Relaxed structures from a DFT study of these cases:
- HfCl4 adsorbed on a full inhibitor layer of butanethiol (bound by BuSH + OH* → C4H9S* + H2O; 5.2 per nm²) on amorphous InGaZnO4 with 6.9 OH per nm²
- the reaction [C4H9S]* + HfCl4 → Cl* + [C4H9S]HfCl3 at a full inhibitor layer of butanethiol (bound by BuSH + OH* → C4H9S* + H2O; 5.2 per nm²) on amorphous InGaZnO4 with 6.9 OH per nm²
- the reaction HfCl4 → HfCl3* + Cl* at a full inhibitor layer of butanethiol (bound by BuSH + OH* → C4H9S* + H2O; 5.2 per nm²) on amorphous InGaZnO4 with 6.9 OH per nm²
- the reaction O-H* + HfCl4 → O-HfCl3* + HCl at a full inhibitor layer of butanethiol (bound by BuSH + OH* → C4H9S* + H2O; 5.2 per nm²) on amorphous InGaZnO4 with 6.9 OH per nm²
- HfCl4 adsorbed on a full inhibitor layer of butanethiol (bound by BuSH + OH* → C4H9S* + H2O; 5.2 per nm²), less one molecule per cell, on amorphous InGaZnO4 with 6.9 OH per nm²
- the reaction HfCl4 → HfCl3* + Cl* at a full inhibitor layer of butanethiol (bound by BuSH + OH* → C4H9S* + H2O; 5.2 per nm²), less one molecule per cell, on amorphous InGaZnO4 with 6.9 OH per nm²
- the reaction O-H* + HfCl4 → O-HfCl3* + HCl at a full inhibitor layer of butanethiol (bound by BuSH + OH* → C4H9S* + H2O; 5.2 per nm²), less one molecule per cell, on amorphous InGaZnO4 with 6.9 OH per nm²
- the reaction [C4H9S]* + HfCl4 → Cl* + [C4H9S]HfCl3 at a full inhibitor layer of butanethiol (bound by BuSH + OH* → C4H9S* + H2O; 5.2 per nm²), less one molecule per cell, on amorphous InGaZnO4 with 6.9 OH per nm²

They can include metastable forms and reference structures, such as a clean host or a free molecule. Learned potentials proposed many of the starting structures, and made any amorphous part.

A slab (C20Cl4Ga12H54HfIn12O50S5Zn12), relaxed in r2SCAN+rVV10 with the first 49 atoms held:
170
Lattice="10.829 0 0 0.3179 10.7511 0 0 0 35" pbc="T T F"
H 6.159 1.301 6.038
H 9.985 6.903 6
O 6.706 1.677 6.732
H 1.831 8.44 6.737
O 10.09 6.826 6.95
O 8.868 9.608 7.05
H 6.772 5.285 7.134
O 2.513 8.651 7.381
H 3.297 10.146 7.561
Zn 3.717 7.121 7.902
Zn 6.086 3.032 8.03
O 6.423 4.947 7.963
O 2.601 5.678 8.016
In 7.698 0.346 8.124
Zn 0.766 6.134 8.088
Ga 9.493 8.29 8.071
O 3.888 10.652 8.162
O 5.386 7.717 8.442
O 4.489 2.702 9.114
O 0.259 7.92 9.051
O 1.716 3.176 9.243
Zn 1.709 9.127 9.236
Ga 4.83 9.322 9.173
O 7.258 2.042 9.269
In 2.622 1.39 9.402
H 9.552 5.044 9.396
O 10.501 5.272 9.447
O 6.345 10.305 9.376
O 8.415 7.617 9.45
In 3.377 4.463 9.578
In 6.727 6.307 9.645
O 9.246 10.389 9.787
O 0.994 0.127 9.881
O 3.435 8.629 10.243
In 5.629 1.426 10.6
O 8.09 4.944 10.619
O 4.987 5.459 10.582
Ga 10.218 0.599 10.681
O 9.913 2.411 10.734
Zn 8.079 2.971 10.749
In 10.23 7.105 10.838
In 7.68 9.351 10.783
In 0.573 3.853 10.89
O 3.678 0.929 11.12
O 2.184 5.177 11.183
Zn 4.381 7.154 11.381
O 6.287 7.765 11.385
O 6.467 2.804 11.964
Zn 2.419 8.977 11.968
O 0.593 8.511 11.759
O 6.608 0.12 11.948
O 10.364 5.445 12.198
Zn 5.657 4.584 12.321
O 8.798 8.283 12.341
O 1.56 2.382 12.378
O 10.006 0.315 12.521
Ga 8.635 4.925 12.528
Ga 2.963 1.216 12.769
O 3.331 7.422 12.95
Ga 10.273 9.291 12.996
In 2.336 5.487 13.237
O 7.098 5.741 13.158
Ga 7.15 7.605 13.177
O 8.778 3.169 13.349
O 2.772 10.281 13.344
In 10.658 2.179 13.513
In 6.596 1.368 13.56
O 4.172 4.565 13.642
O 4.414 1.628 13.843
O 5.971 8.778 14.048
Zn 4.069 8.749 14.222
H 0.938 7.387 14.516
O 11.064 8.891 14.573
O 0.666 3.854 14.693
O 1.22 6.448 14.698
O 7.667 0.14 14.842
Ga 4.558 3.205 14.816
O 6.429 3.029 15.003
Zn 1.656 10.157 15.039
O 8.931 5.18 15.125
O 8.155 7.92 15.068
O 0.273 0.993 15.211
Ga 8.197 3.506 15.168
Ga 7.051 9.397 15.45
Ga 10.811 5.379 15.647
Zn 9.138 0.715 15.997
Zn 10.101 8.524 16.165
O 9.244 2.579 16.316
Ga 8.284 6.494 16.272
S 3.356 9.382 16.297
In 0.669 2.621 16.519
H 2.364 7.177 16.48
S 3.357 2.736 16.656
O 10.063 6.761 16.782
H 6.597 1.169 17.09
C 2.984 7.781 17.139
H 3.967 7.309 17.241
O 9.772 10.045 17.213
O 0.643 4.573 17.275
H 3.3 5.001 17.506
H 4.945 0.811 17.603
S 6.575 9.56 17.602
C 5.997 0.619 17.819
C 3.769 4.077 17.841
H 4.853 4.186 17.774
S 6.819 6.056 17.836
H 9.019 9.895 17.807
H 10.912 4.747 18.045
H 1.376 8.452 18.425
Cl 0.999 1.064 18.479
C 2.355 7.966 18.507
H 2.159 6.957 18.898
H 8.064 7.849 18.904
C 6.343 1.046 19.237
C 7.731 6.866 19.236
H 3.197 9.8 19.25
H 6.248 2.14 19.283
C 3.367 3.748 19.269
H 4.297 8.45 19.265
H 7.398 0.828 19.445
H 2.284 3.857 19.393
H 3.605 2.706 19.505
H 8.613 6.266 19.457
C 3.258 8.731 19.469
S 9.777 3.087 19.897
H 4.001 5.714 19.877
H 4.408 0.64 20.081
H 5.188 4.457 20.132
H 5.873 7.471 20.117
C 4.118 4.678 20.219
C 5.458 0.416 20.303
Cl 10.215 9.674 20.305
H 5.864 10.076 20.253
C 6.815 7.015 20.438
H 8.085 4.599 20.513
H 6.555 6.031 20.842
Hf 10.722 1.064 20.859
C 2.931 8.479 20.931
H 10.111 6.38 21.006
C 8.698 3.936 21.122
H 1.889 8.72 21.148
H 0.468 5.11 21.204
H 3.087 7.428 21.192
H 7.607 8.881 21.153
C 7.435 7.872 21.538
H 8.042 3.187 21.563
H 3.553 9.088 21.589
C 5.806 0.894 21.704
Cl 2.054 1.208 21.738
C 3.681 4.56 21.67
C 10.52 5.671 21.734
H 5.71 1.982 21.779
H 2.622 4.802 21.785
H 8.423 7.484 21.803
H 6.835 0.635 21.965
H 3.825 3.545 22.045
C 9.443 4.701 22.205
H 4.249 5.242 22.306
H 5.146 0.454 22.454
H 5.563 8.32 22.536
H 1.084 7.112 22.58
H 8.689 5.252 22.784
C 6.555 7.931 22.778
Cl 9.553 1.203 22.88
H 9.894 3.985 22.899
C 0.298 6.431 22.905
H 6.42 6.937 23.213
H 10.368 7.024 23.423
H 6.99 8.575 23.543
H 0.729 5.741 23.634

A slab (C16ClGa12H45In12O50S4Zn12), relaxed in r2SCAN+rVV10 with the first 49 atoms held:
152
Lattice="10.829 0 0 0.3179 10.7511 0 0 0 35" pbc="T T F"
H 6.159 1.301 6.038
H 9.985 6.903 6
O 6.706 1.677 6.732
H 1.831 8.44 6.737
O 10.09 6.826 6.95
O 8.868 9.608 7.05
H 6.772 5.285 7.134
O 2.513 8.651 7.381
H 3.297 10.146 7.561
Zn 3.717 7.121 7.902
Zn 6.086 3.032 8.03
O 6.423 4.947 7.963
O 2.601 5.678 8.016
In 7.698 0.346 8.124
Zn 0.766 6.134 8.088
Ga 9.493 8.29 8.071
O 3.888 10.652 8.162
O 5.386 7.717 8.442
O 4.489 2.702 9.114
O 0.259 7.92 9.051
O 1.716 3.176 9.243
Zn 1.709 9.127 9.236
Ga 4.83 9.322 9.173
O 7.258 2.042 9.269
In 2.622 1.39 9.402
H 9.552 5.044 9.396
O 10.501 5.272 9.447
O 6.345 10.305 9.376
O 8.415 7.617 9.45
In 3.377 4.463 9.578
In 6.727 6.307 9.645
O 9.246 10.389 9.787
O 0.994 0.127 9.881
O 3.435 8.629 10.243
In 5.629 1.426 10.6
O 8.09 4.944 10.619
O 4.987 5.459 10.582
Ga 10.218 0.599 10.681
O 9.913 2.411 10.734
Zn 8.079 2.971 10.749
In 10.23 7.105 10.838
In 7.68 9.351 10.783
In 0.573 3.853 10.89
O 3.678 0.929 11.12
O 2.184 5.177 11.183
Zn 4.381 7.154 11.381
O 6.287 7.765 11.385
O 6.467 2.804 11.964
Zn 2.419 8.977 11.968
O 0.598 8.501 11.767
O 6.615 0.121 11.955
O 10.368 5.443 12.199
Zn 5.658 4.581 12.319
O 8.8 8.284 12.332
O 1.553 2.374 12.378
O 10.008 0.308 12.521
Ga 8.639 4.927 12.547
Ga 2.964 1.218 12.769
O 3.33 7.421 12.946
Ga 10.275 9.286 12.995
O 7.088 5.747 13.149
In 2.343 5.481 13.232
Ga 7.139 7.613 13.169
O 8.771 3.149 13.338
O 2.761 10.284 13.346
In 10.655 2.172 13.524
In 6.599 1.372 13.564
O 4.171 4.56 13.642
O 4.41 1.629 13.849
O 5.946 8.785 14.041
Zn 4.045 8.731 14.23
H 0.96 7.398 14.513
O 11.066 8.891 14.579
O 0.679 3.837 14.698
O 1.256 6.464 14.702
Ga 4.553 3.207 14.823
O 7.629 0.166 14.91
O 6.424 3.049 14.988
O 8.964 5.187 15.014
O 8.14 7.934 15.013
Zn 1.634 10.197 15.028
O 0.217 0.998 15.236
Ga 8.191 3.517 15.152
Ga 7.025 9.394 15.441
Ga 10.829 5.384 15.596
Zn 9.122 0.742 16.091
Ga 8.28 6.482 16.162
Zn 10.095 8.547 16.165
O 9.205 2.622 16.339
S 3.348 9.442 16.285
In 0.648 2.63 16.571
H 2.328 7.274 16.649
S 3.36 2.726 16.669
O 10.03 6.764 16.735
H 6.39 1.072 16.982
O 0.687 4.657 17.228
C 2.888 7.962 17.28
O 9.651 10.002 17.271
H 3.276 4.985 17.535
H 3.849 7.505 17.541
S 6.542 9.476 17.613
H 4.832 0.665 17.7
S 6.798 5.928 17.672
H 8.795 9.812 17.705
C 5.91 0.533 17.801
C 3.738 4.058 17.875
H 4.822 4.173 17.856
H 0.161 4.979 17.968
H 1.19 8.867 18.267
C 2.117 8.34 18.532
Cl 0.574 1.429 18.639
H 8.354 7.411 18.807
H 1.812 7.403 19.017
H 3.158 10.146 19.026
C 6.395 1.061 19.141
H 6.238 2.148 19.137
C 7.767 6.55 19.126
H 7.478 0.911 19.237
H 2.17 3.647 19.292
C 3.261 3.689 19.267
H 8.458 5.763 19.434
H 3.61 2.683 19.523
C 2.919 9.192 19.506
H 3.878 8.696 19.706
H 6.027 7.564 19.86
H 3.507 5.707 19.987
H 4.593 0.612 20.217
C 5.672 0.456 20.337
C 3.777 4.689 20.294
H 4.871 4.655 20.297
C 6.84 6.949 20.26
H 6.137 10.121 20.34
H 1.226 9.951 20.614
H 6.379 6.058 20.695
C 2.176 9.448 20.807
H 7.977 8.65 20.91
C 7.575 7.728 21.345
H 1.964 8.512 21.332
H 2.757 10.084 21.478
C 6.141 1.046 21.659
H 5.99 2.129 21.676
C 3.245 4.409 21.693
H 2.154 4.46 21.712
H 8.438 7.152 21.695
H 7.207 0.861 21.815
H 3.532 3.408 22.025
H 5.785 8.616 22.186
H 3.628 5.128 22.419
H 5.599 0.619 22.505
C 6.664 8.059 22.52
H 6.31 7.148 23.008
H 7.177 8.664 23.269
